Relaxed point defects in In2P4Mg5Ga4O24 (C2/m)

Each is one defect in a periodic cell, named by the atoms that it adds and removes. Nearby atoms may have rearranged, and its site needn't be the most stable one. Unless it was free, the lattice is the bulk crystal's, which may come from another functional.

One interstitial H atom (Ga8HIn4Mg10O48P8, charge +1), loosely relaxed in r2SCAN:
79
Lattice="4.0153 -8.6449 0.0064 7.8879 0 5.9568 -8.1733 0 5.9312" pbc="T T T"
O 4.056 -7.036 1.437
O 0.038 -1.61 1.425
O 0.221 -4.147 1.486
P 1.013 -2.844 1.47
Ga 2.099 -7.158 1.654
H 4.833 -8.626 2.654
O 5.86 -5.894 2.791
O 1.843 -2.747 2.784
O 2.07 -8.641 2.864
Mg -0.071 -5.507 2.975
Mg 3.942 -3.137 2.98
O 5.743 -8.642 3.053
O 2.021 -5.872 3.195
O -1.996 -2.763 3.189
Ga -2.234 -7.163 4.265
Ga 5.783 -7.06 4.42
O -4.38 -1.731 4.449
O 3.635 -1.71 4.441
Ga 1.764 -1.58 4.412
In 0.81 -8.643 4.481
O 3.847 -6.996 4.547
O -0.368 -6.912 4.453
O 7.653 -6.933 4.455
P 2.854 -5.781 4.502
O 3.641 -4.472 4.481
O -0.37 -4.161 4.471
O 7.658 -4.18 4.483
P -1.162 -2.858 4.494
P 6.888 -2.862 4.502
O -0.17 -1.64 4.541
In 4.833 0.001 4.52
O 5.773 -8.643 5.631
O -6.27 -0.001 5.629
O 1.919 -5.879 5.706
O 9.967 -5.887 5.719
O -2.095 -2.766 5.701
O 5.95 -2.754 5.709
Mg -0.147 -5.549 5.945
Mg -4.158 -3.108 5.94
Mg 3.856 -8.643 5.966
Mg 7.92 -5.538 5.963
Mg 3.899 -3.093 5.951
O -2.204 -5.889 6.211
O 5.825 -5.881 6.187
O -6.217 -2.756 6.206
O 1.808 -2.764 6.179
O -2.072 -0.001 6.245
O 9.996 -8.643 6.261
O 3.894 -6.994 7.343
O -0.12 -1.65 7.335
In -5.029 -0.008 7.293
In 6.956 -8.638 7.388
P -3.145 -5.799 7.409
P 4.879 -5.787 7.401
O -3.94 -4.498 7.426
O 4.109 -4.473 7.421
O 0.093 -4.171 7.418
P 0.865 -2.858 7.393
O -3.935 -1.745 7.444
O 4.099 -1.726 7.44
O 0.077 -6.914 7.452
O 8.116 -6.905 7.451
Ga 1.956 -7.165 7.612
Ga -2.056 -1.489 7.603
Ga 5.97 -1.481 7.605
O 5.729 -5.874 8.693
O 1.717 -2.768 8.685
O -2.129 -0.005 8.806
Mg -0.214 -5.515 8.917
Mg 3.806 -3.129 8.921
O 1.708 0 9.016
O 1.877 -5.882 9.144
O -2.134 -2.774 9.134
Ga 1.643 -1.482 10.216
P 2.728 -5.787 10.441
O 3.501 -4.473 10.415
O 3.721 -6.992 10.488
O -0.291 -1.66 10.479
Mg -0.303 -0.001 11.809

One interstitial H atom (Ga8HIn4Mg10O48P8, charge -1), loosely relaxed in r2SCAN:
79
Lattice="4.0153 -8.6449 0.0064 7.8879 0 5.9568 -8.1733 0 5.9312" pbc="T T T"
O 4.053 -7.053 1.4
O 0.03 -1.605 1.396
O 0.223 -4.13 1.478
P 1.018 -2.822 1.453
Ga 2.093 -7.156 1.584
O 2.024 -8.632 2.827
O 5.859 -5.9 2.759
O 1.84 -2.735 2.763
H 4.469 -8.619 2.896
Mg -0.048 -5.503 2.962
Mg 3.957 -3.128 2.955
O 2.055 -5.852 3.141
O -1.972 -2.766 3.138
O 5.377 -8.633 3.258
In 8.721 -8.63 4.293
Ga -2.207 -7.165 4.319
Ga 5.756 -7.064 4.42
O -0.339 -6.878 4.432
O 3.696 -4.465 4.44
O -0.338 -4.162 4.427
O -4.358 -1.73 4.434
Ga 1.737 -1.551 4.415
In 0.804 -8.626 4.525
O 7.602 -6.82 4.498
P 2.862 -5.743 4.462
O 7.685 -4.148 4.503
P -1.16 -2.876 4.456
P 6.9 -2.842 4.54
O 3.584 -1.793 4.483
O 3.824 -6.965 4.58
O -0.193 -1.657 4.571
O -2.251 -8.629 5.625
O 1.921 -5.773 5.645
O -2.094 -2.832 5.643
O 5.798 -8.626 5.707
O 9.985 -5.843 5.768
O 5.966 -2.769 5.758
Mg -0.114 -5.505 5.936
Mg -4.126 -3.107 5.94
Mg 3.882 -3.104 5.949
Mg 3.879 -8.62 5.992
Mg 7.91 -5.507 5.968
O 1.976 -8.621 6.241
O 9.942 -8.633 6.175
O -2.201 -5.874 6.181
O 5.811 -5.832 6.207
O -6.214 -2.764 6.185
O 1.794 -2.762 6.2
O 3.897 -6.959 7.349
O -0.108 -1.606 7.339
In 7.01 -8.627 7.398
O 8.115 -6.868 7.446
O 0.203 -6.735 7.412
P -3.146 -5.82 7.383
P 4.879 -5.759 7.424
O -3.96 -4.536 7.408
O 4.093 -4.452 7.442
O 0.046 -4.104 7.436
P 0.856 -2.822 7.415
O -3.807 -1.876 7.406
O 4.093 -1.744 7.441
Ga 5.961 -1.465 7.537
In -1.001 -8.628 7.556
Ga 1.971 -7.139 7.637
Ga -2.038 -1.465 7.619
O 5.728 -5.851 8.714
O 1.712 -2.738 8.704
O 2.082 -8.627 8.808
Mg -0.217 -5.486 8.912
Mg 3.808 -3.107 8.931
O 5.764 -8.618 9.019
O 1.877 -5.848 9.202
O -2.127 -2.758 9.193
Ga 1.666 -1.432 10.26
O 3.514 -4.45 10.428
O 3.728 -6.958 10.51
P 2.737 -5.762 10.477
O -0.283 -1.643 10.507
Mg 3.702 -8.631 11.797

One interstitial H atom (Ga8HIn4Mg10O48P8, atomic moments summing to 0.8 μB), loosely relaxed in r2SCAN:
79
Lattice="4.0153 -8.6449 0.0064 7.8879 0 5.9568 -8.1733 0 5.9312" pbc="T T T"
O 4.056 -7.054 1.43
O 0.034 -1.613 1.42
O 0.216 -4.144 1.485
P 1.015 -2.841 1.473
Ga 2.102 -7.162 1.646
H 4.733 -8.634 2.726
O 5.86 -5.896 2.79
O 1.839 -2.759 2.79
O 2.024 -8.642 2.863
Mg -0.063 -5.504 2.97
Mg 3.949 -3.144 2.969
O 2.035 -5.862 3.174
O -1.986 -2.773 3.169
O 1.598 -0.001 3.15
Ga -2.233 -7.177 4.258
Ga 5.773 -7.067 4.428
O -0.371 -6.892 4.43
O -4.384 -1.751 4.431
Ga 1.752 -1.576 4.424
In 0.788 -8.643 4.531
O 7.643 -6.91 4.467
P 2.856 -5.772 4.488
O 3.659 -4.472 4.47
O -0.359 -4.164 4.457
O 7.672 -4.184 4.492
P -1.161 -2.866 4.481
P 6.893 -2.872 4.515
O 3.624 -1.733 4.452
In 4.803 0.001 4.452
O 3.837 -6.989 4.56
O -0.182 -1.646 4.553
O -6.301 -0.002 5.565
O 5.794 -8.641 5.675
O 9.977 -5.872 5.737
O 1.917 -5.843 5.681
O -2.096 -2.794 5.678
O 5.958 -2.776 5.726
Mg -0.144 -5.545 5.939
Mg -4.15 -3.112 5.944
Mg 3.901 -3.098 5.943
Mg 3.874 -8.639 5.977
Mg 7.928 -5.533 5.963
O -2.204 -5.885 6.209
O 5.821 -5.873 6.177
O -6.216 -2.771 6.208
O 1.804 -2.761 6.169
O 5.957 0 6.232
O 1.975 -8.642 6.264
O 3.898 -6.984 7.339
O -0.112 -1.638 7.333
In -5.039 -0.006 7.333
In 6.998 -8.638 7.394
O 8.123 -6.887 7.445
O 0.139 -6.831 7.445
P -3.144 -5.817 7.408
P 4.88 -5.782 7.395
O -3.954 -4.527 7.424
O 4.109 -4.469 7.414
O 0.08 -4.15 7.411
P 0.863 -2.848 7.389
O -3.872 -1.824 7.441
O 4.104 -1.747 7.434
Ga 1.961 -7.159 7.621
Ga -2.048 -1.492 7.61
Ga 5.97 -1.477 7.597
O 5.732 -5.867 8.684
O 1.721 -2.767 8.675
O -2.062 -0.004 8.812
Mg -0.21 -5.508 8.91
Mg 3.809 -3.132 8.921
O 5.731 -8.641 8.986
O 1.883 -5.863 9.163
O -2.126 -2.79 9.155
Ga 1.645 -1.464 10.208
O 3.514 -4.469 10.421
O 3.719 -6.983 10.491
P 2.733 -5.777 10.453
O -0.292 -1.67 10.485
Mg -0.316 -0.003 11.792
